Relaxed surfaces of LaIr2Si2 (I4/mmm)

Miller indices refer to the conventional cell with roughly a = 4.1 Å, c = 10.3 Å. A slab's termination, or an adsorbate's site, needn't be the most stable one. Unless it was free, the lattice is the bulk crystal's, which may come from another functional.

A (001) slab with N2 added as an adsorbate (Ir16La8N2Si16), relaxed in r2SCAN with the first 20 atoms held:
42
Lattice="8.2534 0 0 0 8.2534 0 0 0 24.6654" pbc="T T F"
Si 2.063 2.063 6.704
Si 6.19 2.063 6.704
Si 2.063 6.19 6.704
Si 6.19 6.19 6.704
Ir 2.063 0 7.867
Ir 6.19 0 7.867
Ir 0 2.063 7.867
Ir 4.127 2.063 7.867
Ir 2.063 4.127 7.867
Ir 6.19 4.127 7.867
Ir 0 6.19 7.867
Ir 4.127 6.19 7.867
Si 0 0 9.066
Si 4.127 0 9.066
Si 0 4.127 9.066
Si 4.127 4.127 9.066
La 2.063 2.063 10.411
La 6.19 2.063 10.411
La 2.063 6.19 10.411
La 6.19 6.19 10.411
Si 0.009 4.158 11.741
Si 4.118 4.158 11.741
Si 4.132 8.227 11.739
Si 8.248 8.227 11.739
Ir 4.164 2.071 12.928
Ir 8.216 2.071 12.928
Ir 6.19 0.009 13.001
Ir 2.063 4.14 12.986
Ir 6.19 4.119 12.965
Ir 4.129 6.189 13.014
Ir 8.251 6.189 13.014
Ir 2.063 8.241 12.976
Si 2.063 2.059 14.09
Si 6.19 2.057 14.316
Si 2.063 6.193 14.324
Si 6.19 6.188 14.311
La 0.065 0.06 15.451
La 4.062 0.06 15.451
La 0.144 4.013 15.626
La 3.983 4.013 15.626
N 2.063 1.981 15.895
N 2.063 3.201 16.625

A (001) slab with N2 added as an adsorbate (Ir16La8N2Si16), relaxed in r2SCAN with the first 20 atoms held:
42
Lattice="8.2534 0 0 0 8.2534 0 0 0 24.6654" pbc="T T F"
Si 2.063 2.063 6.704
Si 6.19 2.063 6.704
Si 2.063 6.19 6.704
Si 6.19 6.19 6.704
Ir 2.063 0 7.867
Ir 6.19 0 7.867
Ir 0 2.063 7.867
Ir 4.127 2.063 7.867
Ir 2.063 4.127 7.867
Ir 6.19 4.127 7.867
Ir 0 6.19 7.867
Ir 4.127 6.19 7.867
Si 0 0 9.066
Si 4.127 0 9.066
Si 0 4.127 9.066
Si 4.127 4.127 9.066
La 2.063 2.063 10.411
La 6.19 2.063 10.411
La 2.063 6.19 10.411
La 6.19 6.19 10.411
Si 4.093 0.034 11.743
Si 4.129 4.102 11.722
Si 0.025 8.251 11.722
Si 0.012 4.114 11.786
Ir 6.186 0.042 12.909
Ir 4.084 6.194 12.909
Ir 8.251 2.042 12.998
Ir 4.138 2.079 13.008
Ir 2.084 4.129 12.998
Ir 6.182 4.124 13.004
Ir 0.003 6.198 13.004
Ir 2.048 8.242 13.008
Si 6.144 6.237 14.086
Si 2.075 2.052 14.302
Si 6.207 2.051 14.326
Si 2.076 6.173 14.326
La 4.171 8.209 15.453
La 0.029 4.098 15.592
La 4.379 4.27 15.587
La 8.111 8.001 15.587
N 5.836 6.544 15.923
N 6.77 5.61 16.318
